Relaxed structures from a DFT study of the gas-phase insertion AlCl3 + SiCl2 → Al(SiCl3)Cl2

They can include metastable forms and fragments. Learned potentials proposed many of the starting structures.

A free molecule (2 Cl and 1 Si atoms, singlet), relaxed in ωB97X-D3(BJ):
3
pbc="F F F"
Cl -1.236 -0.698 0.852
Si 0.618 0.19 0.597
Cl 0.618 0.508 -1.449

A free molecule (1 Al, 5 Cl and 1 Si atoms, singlet), relaxed in ωB97X-D3(BJ):
7
pbc="F F F"
Al -0.045 1.175 -0.744
Cl 0.336 2.987 0.192
Cl -0.436 1.116 -2.781
Cl -0.741 -0.569 2.415
Si 0.01 -0.863 0.543
Cl 1.943 -1.499 0.725
Cl -1.066 -2.346 -0.35

The reactants' complex (1 Al, 5 Cl and 1 Si atoms, singlet), relaxed in ωB97X-D3(BJ):
7
pbc="F F F"
Al 1.024 -0.1 -0.392
Cl 1.727 -1.366 1.098
Cl -0.893 -0.874 -1.23
Cl 2.273 0.508 -1.939
Cl 0.02 1.678 0.506
Si -2.089 0.661 0.127
Cl -2.063 -0.508 1.83
